Relaxed structures: I4/mmm TiGa3(001) on Fm-3m TaN(100)

5 cells of TiGa3(001) on 8 of TaN(100), with [2-10] along [001]; the film is strained by +4.7% and +4.7% in the plane and −2.7% along its normal. The learned potential PET-MAD placed the film on the substrate, for up to three pairs of terminations. DFT then relaxed up to 6 Å on each side of the interface, with the rest of the substrate held and the rest of the film rigid, and the same atoms of each slab alone.

The interface (45 Ga, 48 N, 48 Ta and 15 Ti atoms), relaxed in r2SCAN+rVV10:
156
Lattice="6.2063 6.2063 0 -6.2063 6.2063 0 0 0 38.4" pbc="T T F"
N -0.277 3.003 7.091
N 2.826 3.003 7.091
N -3.381 6.106 7.091
N -0.277 6.106 7.091
N 2.826 6.106 7.091
N 5.929 6.106 7.091
N -0.277 9.209 7.091
N 2.826 9.209 7.091
Ta 1.272 1.448 7.452
Ta -1.831 4.551 7.452
Ta 1.272 4.551 7.452
Ta 4.376 4.551 7.452
Ta -1.831 7.654 7.452
Ta 1.272 7.654 7.452
Ta 4.376 7.654 7.452
Ta 1.272 10.757 7.452
Ta -0.238 3.025 9.377
Ta 2.865 3.025 9.377
Ta -3.341 6.128 9.377
Ta -0.238 6.128 9.377
Ta 2.865 6.128 9.377
Ta 5.969 6.128 9.377
Ta -0.238 9.231 9.377
Ta 2.865 9.231 9.377
N 1.314 1.476 9.628
N -1.789 4.58 9.628
N 1.314 4.58 9.628
N 4.418 4.579 9.628
N -1.789 7.683 9.628
N 1.314 7.683 9.628
N 4.418 7.683 9.628
N 1.314 10.786 9.628
N -0.301 3.011 11.632
N 2.802 3.011 11.632
N -3.404 6.114 11.632
N -0.301 6.114 11.632
N 2.802 6.114 11.632
N 5.905 6.114 11.632
N -0.301 9.217 11.632
N 2.802 9.217 11.632
Ta 1.259 1.462 11.843
Ta -1.844 4.565 11.843
Ta 1.259 4.565 11.843
Ta 4.362 4.565 11.843
Ta -1.844 7.668 11.843
Ta 1.259 7.668 11.843
Ta 4.362 7.668 11.843
Ta 1.259 10.771 11.843
Ta 2.88 2.884 13.818
Ta -3.297 6.265 13.812
Ta -0.231 3.176 13.877
N 1.459 4.61 13.902
Ta -0.312 6.021 13.871
Ta 2.857 6.298 13.881
N 4.624 7.666 13.88
Ta 2.862 9.045 13.872
Ta -0.305 9.358 13.877
N 1.484 10.751 13.887
Ta -0.237 12.142 13.893
N 1.108 7.68 14.035
N 1.194 1.449 14.059
N -1.967 4.535 14.059
N 4.221 4.595 14.076
N -1.709 7.696 14.19
Ta 4.223 7.673 15.932
Ta 1.093 4.585 15.971
Ta 1.169 10.791 15.969
N -0.286 2.897 16.07
N 2.735 3.035 16.101
N -3.355 6.069 16.09
N 2.762 6.051 16.097
N 5.826 6.129 16.091
N 2.833 9.339 16.072
N -0.301 6.253 16.162
Ta 1.326 7.699 16.206
N -0.311 9.189 16.18
Ta 1.297 1.417 16.291
Ta 4.35 4.514 16.276
Ta -1.765 4.587 16.254
Ta -1.917 7.7 16.437
N 4.365 7.672 17.988
N 1.293 4.563 18.078
N 1.268 10.732 18.086
Ta -0.382 3.185 18.269
Ta 2.851 6.046 18.318
Ta 6.084 6.184 18.287
Ta 2.709 9.13 18.291
N 1.212 1.681 18.425
Ta 2.842 3.096 18.401
N -2.041 4.59 18.387
N 4.509 4.627 18.404
Ta -0.292 5.993 18.404
Ta -3.538 6.162 18.384
N 1.229 7.541 18.352
Ta -0.227 9.238 18.448
N -1.834 7.639 18.625
Ga 4.344 7.699 20.293
Ti 0.854 1.929 20.403
Ti -2.275 4.213 20.38
Ti 4.773 4.995 20.39
Ti 1.623 7.29 20.378
Ti -1.841 7.658 20.621
Ga 2.496 3.945 20.938
Ga 0.038 5.192 20.939
Ga -4.363 5.813 20.924
Ga 0.567 9.55 20.972
Ga -0.024 0.858 22.793
Ga -1.224 3.311 22.784
Ga -2.31 5.826 22.808
Ga 3.735 5.862 22.796
Ga 0.017 7.221 22.816
Ga -3.712 8.133 22.813
Ga 2.53 8.306 22.791
Ga -1.411 9.551 22.818
Ga 1.264 4.58 23.097
Ga 1.275 10.791 23.092
Ti 3.114 3.975 24.946
Ti -0.595 5.195 24.942
Ti -4.333 6.437 24.945
Ti 4.363 7.687 24.905
Ti 0.65 8.938 24.941
Ga 0.634 2.678 24.959
Ga -3.04 3.957 24.963
Ga 1.883 6.49 24.967
Ga -1.843 7.688 24.98
Ga -0.643 11.416 24.957
Ga 0.018 0.859 27.08
Ga -1.225 3.343 27.079
Ga 1.26 4.583 27.08
Ga -2.464 5.824 27.08
Ga 3.74 5.825 27.079
Ga 0.016 7.066 27.079
Ga -3.708 8.308 27.079
Ga 2.501 8.306 27.08
Ga -1.223 9.548 27.08
Ga 1.257 10.79 27.079
Ti 0.641 2.717 29.14
Ti -3.083 3.958 29.14
Ti 1.882 6.441 29.14
Ti -1.842 7.682 29.14
Ti -0.601 11.406 29.14
Ga 3.124 3.959 29.175
Ga -0.6 5.2 29.175
Ga -4.324 6.441 29.175
Ga 4.365 7.682 29.175
Ga 0.641 8.924 29.175
Ga 0.021 0.859 31.253
Ga -1.224 3.345 31.253
Ga 1.263 4.583 31.253
Ga -2.461 5.824 31.253
Ga 3.742 5.827 31.253
Ga 0.018 7.069 31.253
Ga -3.706 8.31 31.253
Ga 2.504 8.307 31.253
Ga -1.22 9.548 31.253
Ga 1.259 10.792 31.253

The strained slab of I4/mmm TiGa3(001) alone (45 Ga and 15 Ti atoms), relaxed in r2SCAN+rVV10:
60
Lattice="6.2063 6.2063 0 -6.2063 6.2063 0 0 0 24" pbc="T T F"
Ga -4.298 6.484 6.643
Ga 4.403 7.731 6.645
Ga 3.155 4.006 6.692
Ga -0.566 5.248 6.698
Ga 0.67 8.969 6.692
Ti 0.683 2.763 6.976
Ti -3.051 4.007 6.974
Ti 1.93 6.486 6.982
Ti -1.825 7.736 6.982
Ti -0.576 11.456 6.975
Ga 0.055 0.909 8.964
Ga -1.192 3.379 8.967
Ga 1.294 4.633 8.976
Ga -2.429 5.873 8.968
Ga 3.78 5.89 8.975
Ga 0.054 7.115 8.973
Ga -3.673 8.339 8.975
Ga 2.538 8.358 8.968
Ga -1.184 9.597 8.974
Ga 1.297 10.849 8.967
Ga 0.673 2.771 11.062
Ga -3.051 4.013 11.064
Ga 1.915 6.496 11.066
Ga -1.81 7.736 11.065
Ga -0.569 11.461 11.061
Ti 3.155 4.012 11.174
Ti -0.568 5.253 11.171
Ti -4.293 6.495 11.17
Ti 4.398 7.737 11.17
Ti 0.672 8.978 11.171
Ga 0.054 0.91 13.267
Ga -1.19 3.394 13.267
Ga 1.295 4.634 13.267
Ga -2.429 5.875 13.267
Ga 3.775 5.877 13.267
Ga 0.051 7.118 13.267
Ga -3.672 8.359 13.267
Ga 2.537 8.358 13.267
Ga -1.187 9.599 13.267
Ga 1.293 10.842 13.267
Ti 0.676 2.768 15.328
Ti -3.048 4.01 15.328
Ti 1.917 6.492 15.328
Ti -1.806 7.733 15.328
Ti -0.565 11.457 15.328
Ga 3.159 4.01 15.363
Ga -0.564 5.252 15.363
Ga -4.288 6.493 15.363
Ga 4.401 7.734 15.363
Ga 0.677 8.975 15.363
Ga 0.057 0.911 17.441
Ga -1.188 3.396 17.44
Ga 1.298 4.635 17.441
Ga -2.426 5.876 17.441
Ga 3.777 5.879 17.44
Ga 0.053 7.12 17.44
Ga -3.67 8.361 17.44
Ga 2.539 8.358 17.441
Ga -1.184 9.6 17.441
Ga 1.294 10.844 17.44

The interface (45 Ga, 48 N, 48 Ta and 15 Ti atoms), relaxed in r2SCAN+rVV10:
156
Lattice="6.2063 6.2063 0 -6.2063 6.2063 0 0 0 38.4" pbc="T T F"
N -0.277 3.003 6.916
N 2.826 3.003 6.916
N -3.381 6.106 6.916
N -0.277 6.106 6.916
N 2.826 6.106 6.916
N 5.929 6.106 6.916
N -0.277 9.209 6.916
N 2.826 9.209 6.916
Ta 1.272 1.448 7.277
Ta -1.831 4.551 7.277
Ta 1.272 4.551 7.277
Ta 4.376 4.551 7.277
Ta -1.831 7.654 7.277
Ta 1.272 7.654 7.277
Ta 4.376 7.654 7.277
Ta 1.272 10.757 7.277
Ta -0.238 3.025 9.202
Ta 2.865 3.025 9.202
Ta -3.341 6.128 9.202
Ta -0.238 6.128 9.202
Ta 2.865 6.128 9.202
Ta 5.969 6.128 9.202
Ta -0.238 9.231 9.202
Ta 2.865 9.231 9.202
N 1.314 1.476 9.453
N -1.789 4.58 9.453
N 1.314 4.58 9.453
N 4.418 4.579 9.453
N -1.789 7.683 9.453
N 1.314 7.683 9.453
N 4.418 7.683 9.453
N 1.314 10.786 9.453
N -0.301 3.011 11.457
N 2.802 3.011 11.457
N -3.404 6.114 11.457
N -0.301 6.114 11.457
N 2.802 6.114 11.457
N 5.905 6.114 11.457
N -0.301 9.217 11.457
N 2.802 9.217 11.457
Ta 1.259 1.462 11.668
Ta -1.844 4.565 11.668
Ta 1.259 4.565 11.668
Ta 4.362 4.565 11.668
Ta -1.844 7.668 11.668
Ta 1.259 7.668 11.668
Ta 4.362 7.668 11.668
Ta 1.259 10.771 11.668
Ta 2.644 3.023 13.715
Ta -0.098 3.05 13.698
Ta -3.182 6.106 13.697
Ta -0.464 6.129 13.724
Ta 2.866 6.311 13.701
Ta 2.844 9.055 13.704
Ta -0.286 9.419 13.694
Ta -0.269 12.131 13.719
N 4.172 4.573 13.841
N 1.303 4.806 13.766
N -4.926 7.463 13.764
N 1.079 7.683 13.779
N 4.619 7.696 13.771
N -1.836 7.882 13.771
N 1.484 10.767 13.787
N -1.812 4.377 13.856
Ta 1.293 1.579 15.907
N 2.898 3.021 15.928
Ta 1.252 4.43 15.88
N 2.771 6.025 15.943
N -3.511 6.075 15.943
N -0.159 6.144 15.889
N 5.956 6.248 15.869
Ta -1.876 7.547 15.906
Ta 1.394 7.695 15.927
Ta 4.242 7.653 15.905
N 2.829 9.291 15.902
Ta 1.153 10.724 15.928
N -0.374 2.967 15.955
Ta 4.458 4.594 16.021
N -0.322 9.097 15.95
Ta -1.816 4.632 16.052
N 1.228 1.493 17.973
N 1.333 4.509 18
N -1.948 7.655 18.022
N 1.285 7.692 17.992
N 4.257 7.712 18.028
N 1.306 10.682 18.041
N 4.248 4.346 18.14
Ta -0.418 5.959 18.082
Ta 5.801 5.986 18.066
Ta -0.373 3.124 18.204
N -2.036 4.366 18.175
Ta -3.337 5.994 18.157
Ta 2.957 6.016 18.172
Ta -0.355 9.243 18.193
Ta 2.724 2.912 18.743
Ta 2.712 9.104 18.916
Ga -1.475 2.37 20.811
Ga 0.896 3.482 20.801
Ga 3.258 4.74 20.841
Ga -2.955 4.926 20.836
Ga 5.826 6.027 20.79
Ga -0.383 6.054 20.802
Ga 2.174 7.122 20.792
Ga -4.001 7.316 20.793
Ga -1.654 8.589 20.831
Ga 0.727 9.678 20.805
Ga -0.984 4.185 22.827
Ga -4.735 5.427 22.844
Ga 3.972 6.643 22.834
Ti 2.734 9.142 22.764
Ti 0.226 1.666 22.869
Ga 2.722 2.935 22.943
Ti 1.455 5.437 22.88
Ti -2.214 6.646 22.89
Ga 0.235 7.898 22.855
Ti -0.985 10.405 22.887
Ga -1.635 2.294 24.968
Ga 0.839 3.547 24.977
Ga -2.833 4.772 24.972
Ga 3.346 4.82 24.983
Ga -0.37 6.032 24.993
Ga 5.83 6.038 24.991
Ga -4.094 7.248 24.98
Ga 2.098 7.296 24.975
Ga -1.592 8.524 24.984
Ga 0.892 9.777 24.971
Ga 0.247 1.693 27.143
Ti 2.728 2.933 27.074
Ti -0.995 4.174 27.074
Ti -4.719 5.415 27.074
Ga 1.489 5.417 27.143
Ga -2.235 6.658 27.143
Ti 3.97 6.657 27.074
Ti 0.246 7.898 27.074
Ga 2.73 9.141 27.143
Ga -0.994 10.382 27.143
Ga -1.611 2.314 29.268
Ga 0.875 3.552 29.269
Ga -2.848 4.793 29.269
Ga 3.354 4.797 29.268
Ga -0.37 6.038 29.268
Ga 5.84 6.034 29.269
Ga -4.094 7.279 29.268
Ga 2.116 7.275 29.269
Ga -1.607 8.517 29.269
Ga 0.871 9.762 29.268
Ti 0.252 1.681 31.278
Ti 1.493 5.405 31.278
Ti -2.231 6.646 31.278
Ti 2.734 9.129 31.278
Ti -0.99 10.37 31.278
Ga 2.732 2.921 31.457
Ga -0.991 4.162 31.457
Ga -4.715 5.404 31.457
Ga 3.974 6.645 31.457
Ga 0.25 7.886 31.457

The strained slab of I4/mmm TiGa3(001) alone (45 Ga and 15 Ti atoms), relaxed in r2SCAN+rVV10:
60
Lattice="6.2063 6.2063 0 -6.2063 6.2063 0 0 0 24" pbc="T T F"
Ga -1.529 2.493 6.698
Ga 0.953 3.733 6.697
Ga -2.773 4.975 6.697
Ga 3.436 4.976 6.696
Ga -0.289 6.216 6.7
Ga 5.918 6.216 6.698
Ga -4.012 7.457 6.695
Ga 2.195 7.457 6.697
Ga -1.53 8.698 6.697
Ga 0.952 9.938 6.697
Ti 0.332 1.872 8.729
Ti 1.573 5.596 8.729
Ti -2.151 6.837 8.729
Ti 2.814 9.319 8.73
Ti -0.909 10.561 8.729
Ga 2.815 3.113 8.803
Ga -0.909 4.354 8.806
Ga -4.633 5.595 8.804
Ga 4.056 6.837 8.805
Ga 0.332 8.078 8.806
Ga -1.529 2.493 10.848
Ga 0.953 3.734 10.848
Ga -2.771 4.975 10.848
Ga 3.436 4.975 10.848
Ga -0.288 6.217 10.848
Ga 5.918 6.217 10.848
Ga -4.012 7.458 10.847
Ga 2.194 7.458 10.848
Ga -1.53 8.699 10.848
Ga 0.953 9.941 10.848
Ti 2.814 3.114 12.946
Ti -0.909 4.356 12.946
Ti -4.633 5.597 12.946
Ti 4.056 6.838 12.946
Ti 0.332 8.079 12.946
Ga 0.333 1.875 13.016
Ga 1.574 5.599 13.016
Ga -2.149 6.84 13.016
Ga 2.816 9.322 13.016
Ga -0.908 10.564 13.016
Ga -1.525 2.496 15.14
Ga 0.961 3.733 15.141
Ga -2.763 4.975 15.141
Ga 3.439 4.979 15.14
Ga -0.284 6.22 15.14
Ga 5.926 6.216 15.141
Ga -4.008 7.461 15.14
Ga 2.202 7.457 15.141
Ga -1.521 8.698 15.141
Ga 0.957 9.944 15.14
Ti 0.338 1.863 17.15
Ti 1.579 5.587 17.15
Ti -2.145 6.828 17.15
Ti 2.82 9.311 17.15
Ti -0.904 10.552 17.15
Ga 2.818 3.103 17.33
Ga -0.906 4.344 17.33
Ga -4.629 5.585 17.33
Ga 4.06 6.827 17.33
Ga 0.336 8.068 17.33
